Relaxed structures: Pm-3m HoMg(100) on Fm-3m NaCl(100)

10 cells of HoMg(100) on 9 of NaCl(100), with [03-1] along [011]; the film is strained by −1.1% and −1.1% in the plane and +1.4% along its normal. The learned potential PET-MAD placed the film on the substrate, for up to three pairs of terminations. DFT then relaxed up to 6 Å on each side of the interface, with the rest of the substrate held and the rest of the film rigid, and the same atoms of each slab alone.

The interface (63 Cl, 40 Ho, 40 Mg and 63 Na atoms), relaxed in r2SCAN+rVV10:
206
Lattice="11.7764 0 0 0 11.7764 0 0 0 48" pbc="T T F"
Cl 1.966 1.96 7.348
Cl 5.891 1.96 7.348
Cl 9.816 1.96 7.348
Cl 1.966 5.886 7.348
Cl 5.891 5.886 7.348
Cl 9.816 5.886 7.348
Cl 1.966 9.811 7.348
Cl 5.891 9.811 7.348
Cl 9.816 9.811 7.348
Na 0.003 -0.001 7.454
Na 3.929 -0.001 7.454
Na 7.854 -0.001 7.454
Na 0.003 3.925 7.454
Na 3.929 3.925 7.454
Na 7.854 3.925 7.454
Na 0.003 7.85 7.454
Na 3.929 7.85 7.454
Na 7.854 7.85 7.454
Cl 0.003 -0.001 10.193
Cl 3.928 -0.001 10.193
Cl 7.853 -0.001 10.193
Na 1.974 1.968 10.162
Na 5.899 1.968 10.162
Na 9.825 1.968 10.162
Cl 0.003 3.925 10.193
Cl 3.928 3.925 10.193
Cl 7.853 3.925 10.193
Na 1.974 5.893 10.162
Na 5.899 5.893 10.162
Na 9.825 5.893 10.162
Cl 0.003 7.85 10.193
Cl 3.928 7.85 10.193
Cl 7.853 7.85 10.193
Na 1.974 9.819 10.162
Na 5.899 9.819 10.162
Na 9.825 9.819 10.162
Na 0 0 12.96
Na 3.925 0 12.96
Na 7.851 0 12.96
Cl 1.963 1.963 12.96
Cl 5.888 1.963 12.96
Cl 9.814 1.963 12.96
Na 0 3.925 12.96
Na 3.925 3.925 12.96
Na 7.851 3.925 12.96
Cl 1.963 5.888 12.96
Cl 5.888 5.888 12.96
Cl 9.814 5.888 12.96
Na 0 7.851 12.96
Na 3.925 7.851 12.96
Na 7.851 7.851 12.96
Cl 1.963 9.814 12.96
Cl 5.888 9.814 12.96
Cl 9.814 9.814 12.96
Cl 0 0 15.736
Cl 3.925 0 15.736
Cl 7.851 0 15.736
Na 1.963 1.963 15.736
Na 5.888 1.963 15.736
Na 9.814 1.963 15.736
Cl 0 3.925 15.736
Cl 3.925 3.925 15.736
Cl 7.851 3.925 15.736
Na 1.963 5.888 15.736
Na 5.888 5.888 15.736
Na 9.814 5.888 15.736
Cl 0 7.851 15.736
Cl 3.925 7.851 15.736
Cl 7.851 7.851 15.736
Na 1.963 9.814 15.736
Na 5.888 9.814 15.736
Na 9.814 9.814 15.736
Na 0 0 18.511
Na 3.925 0 18.511
Na 7.851 0 18.511
Cl 1.963 1.963 18.511
Cl 5.888 1.963 18.511
Cl 9.814 1.963 18.511
Na 0 3.925 18.511
Na 3.925 3.925 18.511
Na 7.851 3.925 18.511
Cl 1.963 5.888 18.511
Cl 5.888 5.888 18.511
Cl 9.814 5.888 18.511
Na 0 7.851 18.511
Na 3.925 7.851 18.511
Na 7.851 7.851 18.511
Cl 1.963 9.814 18.511
Cl 5.888 9.814 18.511
Cl 9.814 9.814 18.511
Cl 7.835 0.03 21.288
Na 2.003 1.942 21.317
Na 5.906 1.98 21.31
Na 9.833 1.999 21.312
Cl 0.033 3.938 21.288
Cl 3.956 3.904 21.314
Cl 7.87 3.949 21.316
Na 1.984 5.87 21.316
Na 5.89 5.883 21.296
Na 9.793 5.902 21.307
Cl 3.911 7.816 21.312
Cl 11.742 7.833 21.289
Cl 7.823 7.863 21.316
Na 1.945 9.769 21.307
Na 5.873 9.786 21.313
Na 9.772 9.83 21.304
Cl 3.943 11.74 21.284
Cl 0 11.775 21.34
Na 7.923 0.207 24.031
Na 0.192 3.888 24.024
Na 11.529 7.969 24.031
Na 3.852 11.541 24.013
Na 0.007 0.002 24.135
Cl 2.214 1.806 24.111
Cl 9.971 2.207 24.113
Cl 5.895 5.875 24.106
Cl 9.738 6.093 24.141
Cl 1.82 9.563 24.083
Cl 9.56 9.963 24.091
Cl 6.111 2.042 24.151
Na 4.111 3.794 24.168
Na 7.97 4.093 24.177
Cl 2.076 5.65 24.161
Na 3.812 7.662 24.167
Na 7.682 7.948 24.181
Cl 5.67 9.7 24.157
Ho 6.816 2.191 26.982
Ho 2.238 4.919 26.982
Ho 5.902 5.851 26.955
Ho 9.589 6.753 26.979
Ho 4.942 9.525 26.985
Ho 3.255 1.295 27.082
Ho 10.443 3.194 27.072
Ho 1.334 8.463 27.1
Ho 8.525 10.4 27.079
Ho 0.003 11.726 27.61
Mg 4.632 3.582 28.812
Mg 8.164 4.579 28.811
Mg 3.635 7.106 28.816
Mg 7.162 8.111 28.802
Mg 0.013 5.827 28.929
Mg 5.897 11.736 28.919
Mg 9.215 1.116 28.993
Mg 1.165 2.52 28.991
Mg 10.613 9.166 28.994
Mg 2.566 10.57 28.996
Ho 3.542 1.192 30.78
Ho 6.986 2.36 30.802
Ho 10.543 3.485 30.783
Ho 2.415 4.749 30.804
Ho 5.899 5.843 30.765
Ho 9.38 6.931 30.8
Ho 1.242 8.194 30.78
Ho 4.805 9.328 30.801
Ho 8.248 10.492 30.78
Ho 0.004 11.73 30.817
Mg 9.428 1.131 32.684
Mg 1.185 2.309 32.684
Mg 4.718 3.486 32.684
Mg 8.251 4.664 32.684
Mg 0.007 5.842 32.684
Mg 3.54 7.019 32.684
Mg 7.073 8.197 32.684
Mg 10.606 9.374 32.684
Mg 2.362 10.552 32.684
Mg 5.895 11.73 32.684
Ho 3.54 1.131 34.593
Ho 7.073 2.309 34.593
Ho 10.606 3.486 34.593
Ho 2.362 4.664 34.593
Ho 5.895 5.842 34.593
Ho 9.428 7.019 34.593
Ho 1.185 8.197 34.593
Ho 4.718 9.374 34.593
Ho 8.251 10.552 34.593
Ho 0.007 11.73 34.593
Mg 9.43 1.13 36.513
Mg 1.187 2.308 36.513
Mg 4.72 3.486 36.513
Mg 8.252 4.663 36.513
Mg 0.009 5.841 36.513
Mg 3.542 7.018 36.513
Mg 7.075 8.196 36.513
Mg 10.608 9.374 36.513
Mg 2.364 10.551 36.513
Mg 5.897 11.729 36.513
Ho 3.539 1.129 38.466
Ho 7.072 2.307 38.466
Ho 10.605 3.484 38.466
Ho 2.361 4.662 38.466
Ho 5.894 5.84 38.466
Ho 9.427 7.017 38.466
Ho 1.184 8.195 38.466
Ho 4.717 9.373 38.466
Ho 8.25 10.55 38.466
Ho 0.006 11.728 38.466
Mg 9.429 1.13 40.466
Mg 1.186 2.307 40.466
Mg 4.718 3.485 40.466
Mg 8.251 4.663 40.466
Mg 0.008 5.84 40.466
Mg 3.541 7.018 40.466
Mg 7.074 8.195 40.466
Mg 10.607 9.373 40.466
Mg 2.363 10.551 40.466
Mg 5.896 11.728 40.466

The strained slab of Pm-3m HoMg(100) alone (40 Ho and 40 Mg atoms), relaxed in r2SCAN+rVV10:
80
Lattice="11.7764 0 0 0 11.7764 0 0 0 26.88" pbc="T T F"
Ho 3.543 1.129 6.836
Ho 7.076 2.307 6.836
Ho 10.609 3.484 6.836
Ho 2.365 4.662 6.836
Ho 5.898 5.84 6.836
Ho 9.431 7.017 6.836
Ho 1.188 8.195 6.836
Ho 4.721 9.373 6.836
Ho 8.253 10.55 6.836
Ho 0.01 11.728 6.836
Mg 9.431 1.129 8.651
Mg 1.188 2.307 8.651
Mg 4.721 3.484 8.651
Mg 8.253 4.662 8.651
Mg 0.01 5.84 8.651
Mg 3.543 7.017 8.651
Mg 7.076 8.195 8.651
Mg 10.609 9.373 8.651
Mg 2.365 10.55 8.651
Mg 5.898 11.728 8.651
Ho 3.543 1.129 10.526
Ho 7.076 2.307 10.526
Ho 10.609 3.484 10.526
Ho 2.365 4.662 10.526
Ho 5.898 5.84 10.526
Ho 9.431 7.017 10.526
Ho 1.188 8.195 10.526
Ho 4.721 9.373 10.526
Ho 8.253 10.55 10.526
Ho 0.01 11.728 10.526
Mg 9.431 1.129 12.436
Mg 1.188 2.307 12.436
Mg 4.721 3.484 12.436
Mg 8.253 4.662 12.436
Mg 0.01 5.839 12.436
Mg 3.543 7.017 12.436
Mg 7.076 8.195 12.436
Mg 10.609 9.372 12.436
Mg 2.365 10.55 12.436
Mg 5.898 11.728 12.436
Ho 3.543 1.129 14.344
Ho 7.076 2.307 14.344
Ho 10.609 3.484 14.344
Ho 2.365 4.662 14.344
Ho 5.898 5.839 14.344
Ho 9.431 7.017 14.344
Ho 1.188 8.195 14.344
Ho 4.721 9.372 14.344
Ho 8.253 10.55 14.344
Ho 0.01 11.728 14.344
Mg 9.433 1.128 16.264
Mg 1.19 2.306 16.264
Mg 4.722 3.483 16.264
Mg 8.255 4.661 16.264
Mg 0.012 5.839 16.264
Mg 3.545 7.016 16.264
Mg 7.078 8.194 16.264
Mg 10.611 9.372 16.264
Mg 2.367 10.549 16.264
Mg 5.9 11.727 16.264
Ho 3.542 1.127 18.217
Ho 7.075 2.305 18.217
Ho 10.608 3.482 18.217
Ho 2.364 4.66 18.217
Ho 5.897 5.838 18.217
Ho 9.43 7.015 18.217
Ho 1.187 8.193 18.217
Ho 4.72 9.37 18.217
Ho 8.253 10.548 18.217
Ho 0.009 11.726 18.217
Mg 9.432 1.127 20.218
Mg 1.188 2.305 20.218
Mg 4.721 3.483 20.218
Mg 8.254 4.66 20.218
Mg 0.011 5.838 20.218
Mg 3.544 7.016 20.218
Mg 7.077 8.193 20.218
Mg 10.61 9.371 20.218
Mg 2.366 10.549 20.218
Mg 5.899 11.726 20.218

The interface (63 Cl, 40 Ho, 40 Mg and 63 Na atoms), relaxed in r2SCAN+rVV10:
206
Lattice="11.7764 0 0 0 11.7764 0 0 0 48" pbc="T T F"
Cl 1.966 1.96 7.325
Cl 5.891 1.96 7.325
Cl 9.816 1.96 7.325
Cl 1.966 5.886 7.325
Cl 5.891 5.886 7.325
Cl 9.816 5.886 7.325
Cl 1.966 9.811 7.325
Cl 5.891 9.811 7.325
Cl 9.816 9.811 7.325
Na 0.003 -0.001 7.431
Na 3.929 -0.001 7.431
Na 7.854 -0.001 7.431
Na 0.003 3.925 7.431
Na 3.929 3.925 7.431
Na 7.854 3.925 7.431
Na 0.003 7.85 7.431
Na 3.929 7.85 7.431
Na 7.854 7.85 7.431
Na 1.974 1.968 10.139
Na 5.899 1.968 10.139
Na 9.825 1.968 10.139
Na 1.974 5.893 10.139
Na 5.899 5.893 10.139
Na 9.825 5.893 10.139
Na 1.974 9.819 10.139
Na 5.899 9.819 10.139
Na 9.825 9.819 10.139
Cl 0.003 -0.001 10.17
Cl 3.928 -0.001 10.17
Cl 7.853 -0.001 10.17
Cl 0.003 3.925 10.17
Cl 3.928 3.925 10.17
Cl 7.853 3.925 10.17
Cl 0.003 7.85 10.17
Cl 3.928 7.85 10.17
Cl 7.853 7.85 10.17
Na 0 0 12.938
Na 3.925 0 12.938
Na 7.851 0 12.938
Cl 1.963 1.963 12.938
Cl 5.888 1.963 12.938
Cl 9.814 1.963 12.938
Na 0 3.925 12.938
Na 3.925 3.925 12.938
Na 7.851 3.925 12.938
Cl 1.963 5.888 12.938
Cl 5.888 5.888 12.938
Cl 9.814 5.888 12.938
Na 0 7.851 12.938
Na 3.925 7.851 12.938
Na 7.851 7.851 12.938
Cl 1.963 9.814 12.938
Cl 5.888 9.814 12.938
Cl 9.814 9.814 12.938
Cl 0 0 15.713
Cl 3.925 0 15.713
Cl 7.851 0 15.713
Na 1.963 1.963 15.713
Na 5.888 1.963 15.713
Na 9.814 1.963 15.713
Cl 0 3.925 15.713
Cl 3.925 3.925 15.713
Cl 7.851 3.925 15.713
Na 1.963 5.888 15.713
Na 5.888 5.888 15.713
Na 9.814 5.888 15.713
Cl 0 7.851 15.713
Cl 3.925 7.851 15.713
Cl 7.851 7.851 15.713
Na 1.963 9.814 15.713
Na 5.888 9.814 15.713
Na 9.814 9.814 15.713
Na 0 0 18.489
Na 3.925 0 18.489
Na 7.851 0 18.489
Cl 1.963 1.963 18.489
Cl 5.888 1.963 18.489
Cl 9.814 1.963 18.489
Na 0 3.925 18.489
Na 3.925 3.925 18.489
Na 7.851 3.925 18.489
Cl 1.963 5.888 18.489
Cl 5.888 5.888 18.489
Cl 9.814 5.888 18.489
Na 0 7.851 18.489
Na 3.925 7.851 18.489
Na 7.851 7.851 18.489
Cl 1.963 9.814 18.489
Cl 5.888 9.814 18.489
Cl 9.814 9.814 18.489
Cl 3.916 0.023 21.246
Cl 7.88 0.014 21.243
Na 5.896 1.97 21.247
Na 5.89 5.884 21.249
Cl 3.905 7.839 21.244
Cl 7.867 7.825 21.246
Na 1.959 9.814 21.249
Na 5.893 9.815 21.234
Na 9.823 9.808 21.247
Cl 0.019 0.025 21.288
Na 1.975 1.981 21.283
Na 9.838 1.959 21.283
Cl 3.905 3.942 21.297
Cl 7.884 3.915 21.291
Na 1.951 5.893 21.279
Na 9.816 5.87 21.282
Cl 11.768 7.822 21.299
Cl 0.009 3.924 21.377
Cl 5.889 9.82 23.944
Na 4.009 0.032 23.985
Cl 5.944 1.959 23.984
Cl 5.86 5.914 23.994
Na 7.78 7.829 23.988
Na 3.907 7.933 23.978
Cl 1.974 9.848 23.994
Cl 9.796 9.765 23.986
Na 7.884 11.706 23.98
Na 7.832 3.853 24.061
Na 3.992 4.004 24.08
Na 11.703 7.883 24.085
Na 0.075 11.723 24.055
Cl 9.93 1.878 24.224
Cl 2.071 2.053 24.234
Na 0.027 3.915 24.227
Cl 9.755 5.785 24.232
Cl 1.888 5.968 24.233
Mg 1.46 6.218 26.943
Mg 10.516 1.581 26.971
Mg 2.413 2.531 26.955
Mg 9.553 5.255 26.955
Mg 5.995 3.881 27.22
Mg 0.139 9.781 27.221
Mg 7.105 0.406 27.326
Mg 4.914 7.363 27.281
Mg 8.424 8.689 27.297
Mg 3.605 10.873 27.31
Ho 0.107 3.897 29.072
Ho 1.215 0.386 29.17
Ho 4.732 1.538 29.206
Ho 8.377 2.798 29.173
Ho 3.615 4.988 29.157
Ho 7.264 6.245 29.204
Ho 10.8 7.401 29.159
Ho 2.478 8.508 29.206
Ho 6.011 9.768 29.245
Ho 9.549 11.042 29.208
Mg 7.171 0.401 31.065
Mg 10.713 1.589 31.097
Mg 2.417 2.716 31.098
Mg 5.998 3.893 31.072
Mg 9.588 5.074 31.098
Mg 1.294 6.194 31.097
Mg 4.837 7.373 31.07
Mg 8.41 8.609 31.068
Mg 0.121 9.776 31.072
Mg 3.606 10.943 31.067
Ho 1.294 0.358 32.974
Ho 4.827 1.535 32.974
Ho 8.36 2.713 32.974
Ho 0.116 3.891 32.974
Ho 3.649 5.068 32.974
Ho 7.182 6.246 32.974
Ho 10.715 7.423 32.974
Ho 2.471 8.601 32.974
Ho 6.004 9.779 32.974
Ho 9.537 10.956 32.974
Mg 7.182 0.358 34.882
Mg 10.715 1.535 34.882
Mg 2.471 2.713 34.882
Mg 6.004 3.891 34.882
Mg 9.537 5.068 34.882
Mg 1.294 6.246 34.882
Mg 4.827 7.423 34.882
Mg 8.36 8.601 34.882
Mg 0.116 9.779 34.882
Mg 3.649 10.956 34.882
Ho 1.289 0.358 36.824
Ho 4.822 1.535 36.824
Ho 8.355 2.713 36.824
Ho 0.112 3.891 36.824
Ho 3.644 5.068 36.824
Ho 7.177 6.246 36.824
Ho 10.71 7.423 36.824
Ho 2.467 8.601 36.824
Ho 6 9.779 36.824
Ho 9.533 10.956 36.824
Mg 7.182 0.36 38.767
Mg 10.715 1.537 38.767
Mg 2.472 2.715 38.767
Mg 6.005 3.893 38.767
Mg 9.538 5.07 38.767
Mg 1.294 6.248 38.767
Mg 4.827 7.426 38.767
Mg 8.36 8.603 38.767
Mg 0.117 9.781 38.767
Mg 3.65 10.958 38.767
Ho 1.292 0.357 40.653
Ho 4.825 1.534 40.653
Ho 8.358 2.712 40.653
Ho 0.115 3.89 40.653
Ho 3.648 5.067 40.653
Ho 7.181 6.245 40.653
Ho 10.713 7.423 40.653
Ho 2.47 8.6 40.653
Ho 6.003 9.778 40.653
Ho 9.536 10.956 40.653

The strained slab of Pm-3m HoMg(100) alone (40 Ho and 40 Mg atoms), relaxed in r2SCAN+rVV10:
80
Lattice="11.7764 0 0 0 11.7764 0 0 0 26.88" pbc="T T F"
Mg 7.189 0.352 6.679
Mg 10.721 1.53 6.676
Mg 2.483 2.71 6.676
Mg 6.012 3.888 6.678
Mg 9.542 5.067 6.676
Mg 1.302 6.246 6.676
Mg 4.835 7.425 6.679
Mg 8.364 8.6 6.679
Mg 0.123 9.777 6.677
Mg 3.661 10.954 6.679
Ho 1.302 0.356 8.714
Ho 4.835 1.534 8.716
Ho 8.368 2.711 8.715
Ho 0.124 3.889 8.711
Ho 3.656 5.067 8.714
Ho 7.189 6.243 8.716
Ho 10.722 7.421 8.714
Ho 2.478 8.6 8.716
Ho 6.012 9.777 8.719
Ho 9.546 10.954 8.716
Mg 7.19 0.357 10.636
Mg 10.723 1.534 10.634
Mg 2.478 2.712 10.634
Mg 6.012 3.889 10.635
Mg 9.546 5.066 10.634
Mg 1.301 6.244 10.634
Mg 4.833 7.421 10.636
Mg 8.368 8.599 10.636
Mg 0.124 9.777 10.635
Mg 3.656 10.955 10.636
Ho 1.301 0.356 12.544
Ho 4.834 1.534 12.544
Ho 8.367 2.712 12.544
Ho 0.123 3.889 12.544
Ho 3.656 5.067 12.544
Ho 7.189 6.244 12.544
Ho 10.722 7.422 12.544
Ho 2.479 8.6 12.544
Ho 6.012 9.777 12.544
Ho 9.544 10.955 12.544
Mg 7.189 0.356 14.452
Mg 10.722 1.534 14.452
Mg 2.479 2.712 14.452
Mg 6.012 3.889 14.452
Mg 9.544 5.067 14.452
Mg 1.301 6.244 14.452
Mg 4.834 7.422 14.452
Mg 8.367 8.6 14.452
Mg 0.123 9.777 14.452
Mg 3.656 10.955 14.452
Ho 1.296 0.356 16.395
Ho 4.829 1.534 16.395
Ho 8.362 2.712 16.395
Ho 0.119 3.889 16.395
Ho 3.652 5.067 16.395
Ho 7.185 6.245 16.395
Ho 10.718 7.422 16.395
Ho 2.474 8.6 16.395
Ho 6.007 9.777 16.395
Ho 9.54 10.955 16.395
Mg 7.19 0.358 18.337
Mg 10.723 1.536 18.337
Mg 2.479 2.713 18.337
Mg 6.012 3.891 18.337
Mg 9.545 5.069 18.337
Mg 1.302 6.246 18.337
Mg 4.834 7.424 18.337
Mg 8.367 8.602 18.337
Mg 0.124 9.779 18.337
Mg 3.657 10.957 18.337
Ho 1.3 0.355 20.223
Ho 4.832 1.533 20.223
Ho 8.365 2.711 20.223
Ho 0.122 3.888 20.223
Ho 3.655 5.066 20.223
Ho 7.188 6.244 20.223
Ho 10.721 7.421 20.223
Ho 2.477 8.599 20.223
Ho 6.01 9.777 20.223
Ho 9.543 10.954 20.223
